Relaxed structures: F-43m TiPtSn(110) on P-43m Cu3VS4(110)

3 cells of TiPtSn(110) on 2 of Cu3VS4(110), with [1-1-2] along [1-10]; the film is strained by −0.2% and −0.2% in the plane and +0.2% along its normal. The learned potential PET-MAD placed the film on the substrate, for up to three pairs of terminations. DFT then relaxed up to 6 Å on each side of the interface, with the rest of the substrate held and the rest of the film rigid, and the same atoms of each slab alone.

The interface (36 Cu, 33 Pt, 48 S, 33 Sn, 33 Ti and 12 V atoms), relaxed in r2SCAN+rVV10:
195
Lattice="0 7.5549 0 -10.6843 0 0 0 0 60.48" pbc="T T F"
S -6.729 0.12 7.536
S -1.387 0.12 7.536
Cu -7.782 1.986 7.898
Cu -2.44 1.986 7.898
Cu -5.342 0.023 9.347
Cu 0 0.023 9.347
S -9.258 5.793 9.308
S -3.916 5.793 9.308
V -8.016 7.538 9.342
V -2.674 7.538 9.342
S -9.322 1.861 9.43
S -3.98 1.861 9.43
S -6.744 7.523 11.148
S -1.402 7.523 11.148
Cu -8.056 5.657 11.236
Cu -2.714 5.657 11.236
Cu -7.989 1.869 11.274
Cu -2.647 1.869 11.274
S -6.742 3.78 11.352
S -1.4 3.78 11.352
S -9.287 1.975 13.151
S -3.945 1.975 13.151
V -8.013 3.777 13.151
Cu -5.342 3.777 13.151
V -2.671 3.777 13.151
Cu 0 3.777 13.151
S -9.287 5.58 13.151
S -3.945 5.58 13.151
Cu -8.013 1.889 15.039
Cu -2.671 1.889 15.039
S -6.739 3.777 14.953
S -1.397 3.777 14.953
Cu -8.013 5.666 15.039
Cu -2.671 5.666 15.039
S -6.739 0 15.126
S -1.397 0 15.126
V -8.013 0 16.928
Cu -5.342 0 16.928
V -2.671 0 16.928
Cu 0 0 16.928
S -9.287 1.802 16.928
S -3.945 1.802 16.928
S -9.287 5.753 16.928
S -3.945 5.753 16.928
S -6.739 0 18.73
S -1.397 0 18.73
Cu -8.013 1.889 18.817
Cu -2.671 1.889 18.817
Cu -8.013 5.666 18.817
Cu -2.671 5.666 18.817
S -6.739 3.777 18.904
S -1.397 3.777 18.904
S -9.287 1.975 20.706
S -3.945 1.975 20.706
V -8.013 3.777 20.706
Cu -5.342 3.777 20.706
V -2.671 3.777 20.706
Cu 0 3.777 20.706
S -9.287 5.58 20.706
S -3.945 5.58 20.706
S -6.739 3.777 22.508
S -1.397 3.777 22.508
Cu -8.013 1.889 22.594
Cu -2.671 1.889 22.594
Cu -8.013 5.666 22.594
Cu -2.671 5.666 22.594
S -6.739 0 22.681
S -1.397 0 22.681
Cu -5.341 0.025 24.436
S -3.999 5.769 24.392
V -2.697 0.01 24.474
S -9.253 1.791 24.47
S -3.962 1.804 24.523
S -9.243 5.724 24.529
V -7.995 7.537 24.491
Cu -0.001 7.535 24.519
Cu -2.746 5.62 26.22
Cu -7.839 1.958 26.29
S -1.703 3.65 26.326
S -6.681 7.542 26.253
S -1.462 7.522 26.309
Cu -7.853 5.586 26.422
Cu -2.891 1.756 26.616
S -6.568 3.74 26.926
S -9.508 1.895 27.799
Cu -0.074 3.726 27.774
S -9.428 5.496 28.074
S -4.04 5.732 28.056
V -2.766 3.973 28.29
V -8.239 3.6 28.38
S -3.864 2.086 28.882
Cu -5.503 3.791 29.087
Cu -2.257 6.404 29.365
S -7.272 7.191 29.415
Cu -8.957 1.013 29.773
S -1.103 4.477 29.765
Ti -9.451 5.641 30.521
Sn -0.557 0.409 30.815
Ti -2.424 2.91 30.912
Sn -7.603 2.983 30.935
Ti -5.864 0.439 31.027
Pt -6.771 5.447 31.014
Sn -4.169 5.476 31.048
Pt -3.27 0.457 31.052
Pt -10.287 2.961 31.069
Ti -9.481 1.702 33.083
Pt -6.793 1.677 33.143
Sn -0.54 4.275 33.139
Sn -7.756 6.706 33.127
Pt -10.403 6.792 33.108
Ti -2.34 6.762 33.103
Sn -4.121 1.729 33.199
Ti -5.92 4.193 33.15
Pt -3.22 4.215 33.161
Ti -5.919 0.438 35.306
Pt -3.228 0.439 35.327
Sn -0.56 0.452 35.31
Pt -10.361 2.968 35.304
Sn -7.702 2.961 35.313
Ti -2.336 2.967 35.318
Ti -9.482 5.49 35.3
Pt -6.803 5.479 35.3
Sn -4.128 5.488 35.316
Ti -9.468 1.704 37.49
Pt -6.799 1.705 37.49
Sn -4.125 1.698 37.49
Ti -5.907 4.222 37.49
Pt -3.238 4.223 37.49
Sn -0.563 4.216 37.49
Pt -10.361 6.741 37.49
Sn -7.686 6.734 37.49
Ti -2.345 6.74 37.49
Ti -5.907 0.445 39.68
Pt -3.238 0.445 39.68
Sn -0.563 0.439 39.68
Pt -10.361 2.964 39.68
Sn -7.686 2.957 39.68
Ti -2.345 2.963 39.68
Ti -9.468 5.481 39.68
Pt -6.799 5.482 39.68
Sn -4.125 5.475 39.68
Ti -9.468 1.704 41.87
Pt -6.799 1.705 41.87
Sn -4.125 1.698 41.87
Ti -5.907 4.222 41.87
Pt -3.238 4.223 41.87
Sn -0.563 4.216 41.87
Pt -10.361 6.741 41.87
Sn -7.686 6.734 41.87
Ti -2.345 6.74 41.87
Ti -5.907 0.445 44.06
Pt -3.238 0.445 44.06
Sn -0.563 0.439 44.06
Pt -10.361 2.964 44.06
Sn -7.686 2.957 44.06
Ti -2.345 2.963 44.06
Ti -9.468 5.481 44.06
Pt -6.799 5.482 44.06
Sn -4.125 5.475 44.06
Ti -9.468 1.704 46.25
Pt -6.799 1.705 46.25
Sn -4.125 1.698 46.249
Ti -5.907 4.222 46.25
Pt -3.238 4.223 46.25
Sn -0.563 4.216 46.249
Pt -10.361 6.741 46.25
Sn -7.686 6.734 46.249
Ti -2.345 6.74 46.25
Ti -5.906 0.445 48.412
Pt -3.235 0.444 48.428
Sn -0.563 0.44 48.434
Pt -10.357 2.962 48.428
Sn -7.686 2.958 48.434
Ti -2.345 2.963 48.412
Ti -9.467 5.481 48.412
Pt -6.796 5.48 48.428
Sn -4.124 5.476 48.434
Pt -6.79 1.698 50.607
Sn -4.139 1.724 50.572
Pt -3.229 4.216 50.607
Sn -0.577 4.242 50.572
Pt -10.352 6.735 50.607
Sn -7.7 6.76 50.572
Ti -9.462 1.699 50.653
Ti -5.901 4.217 50.653
Ti -2.34 6.736 50.653
Ti -5.824 0.328 52.651
Pt -3.193 0.382 52.651
Ti -2.262 2.847 52.651
Pt -10.316 2.9 52.651
Ti -9.385 5.365 52.651
Pt -6.754 5.418 52.651
Sn -0.462 0.291 53.012
Sn -7.585 2.809 53.012
Sn -4.023 5.327 53.012

The strained slab of F-43m TiPtSn(110) alone (33 Pt, 33 Sn and 33 Ti atoms), relaxed in r2SCAN+rVV10:
99
Lattice="0 7.5549 0 -10.6843 0 0 0 0 35.84" pbc="T T F"
Sn -0.422 0.258 6.739
Sn -7.545 2.777 6.739
Sn -3.984 5.295 6.739
Ti -5.831 0.346 7.147
Ti -2.269 2.865 7.147
Ti -9.392 5.383 7.147
Pt -3.187 0.388 7.156
Pt -10.31 2.906 7.156
Pt -6.749 5.424 7.156
Ti -9.457 1.701 9.128
Ti -5.896 4.219 9.128
Ti -2.334 6.738 9.128
Pt -6.767 1.678 9.172
Sn -4.124 1.716 9.224
Pt -3.205 4.197 9.172
Sn -0.562 4.234 9.224
Pt -10.328 6.715 9.172
Sn -7.685 6.753 9.224
Sn -0.546 0.434 11.347
Sn -7.669 2.952 11.347
Sn -4.107 5.47 11.347
Ti -5.89 0.432 11.371
Pt -3.22 0.438 11.372
Pt -10.343 2.957 11.372
Ti -2.329 2.951 11.371
Ti -9.452 5.469 11.371
Pt -6.781 5.475 11.372
Ti -9.455 1.7 13.542
Pt -6.786 1.701 13.542
Sn -4.111 1.694 13.542
Ti -5.893 4.218 13.542
Pt -3.224 4.219 13.542
Sn -0.55 4.212 13.542
Pt -10.347 6.737 13.542
Sn -7.673 6.731 13.542
Ti -2.332 6.736 13.542
Ti -5.893 0.441 15.732
Pt -3.224 0.442 15.732
Sn -0.55 0.435 15.732
Pt -10.347 2.96 15.732
Sn -7.673 2.953 15.732
Ti -2.332 2.959 15.732
Ti -9.455 5.477 15.732
Pt -6.786 5.478 15.732
Sn -4.111 5.471 15.732
Ti -9.455 1.7 17.922
Pt -6.786 1.701 17.922
Sn -4.111 1.694 17.922
Ti -5.893 4.218 17.922
Pt -3.224 4.219 17.922
Sn -0.55 4.212 17.922
Pt -10.347 6.737 17.922
Sn -7.673 6.731 17.922
Ti -2.332 6.736 17.922
Ti -5.893 0.441 20.112
Pt -3.224 0.442 20.112
Sn -0.55 0.435 20.112
Pt -10.347 2.96 20.112
Sn -7.673 2.953 20.112
Ti -2.332 2.959 20.112
Ti -9.455 5.477 20.112
Pt -6.786 5.478 20.112
Sn -4.111 5.471 20.112
Ti -9.455 1.7 22.302
Pt -6.786 1.701 22.302
Sn -4.111 1.694 22.302
Ti -5.893 4.218 22.302
Pt -3.224 4.219 22.302
Sn -0.55 4.212 22.302
Pt -10.347 6.737 22.302
Sn -7.673 6.731 22.302
Ti -2.332 6.736 22.302
Ti -5.893 0.441 24.464
Pt -3.221 0.44 24.48
Sn -0.549 0.436 24.486
Pt -10.344 2.958 24.48
Sn -7.672 2.954 24.486
Ti -2.331 2.959 24.464
Ti -9.454 5.478 24.464
Pt -6.782 5.476 24.48
Sn -4.111 5.472 24.486
Sn -4.125 1.72 26.624
Sn -0.564 4.238 26.624
Sn -7.687 6.756 26.624
Ti -9.449 1.695 26.705
Pt -6.777 1.694 26.659
Ti -5.887 4.213 26.705
Pt -3.215 4.213 26.659
Pt -10.338 6.731 26.659
Ti -2.326 6.732 26.705
Ti -5.81 0.325 28.703
Pt -3.179 0.378 28.703
Ti -2.248 2.843 28.703
Pt -10.302 2.896 28.703
Ti -9.371 5.361 28.703
Pt -6.741 5.415 28.703
Sn -0.448 0.287 29.064
Sn -7.571 2.805 29.064
Sn -4.01 5.324 29.064
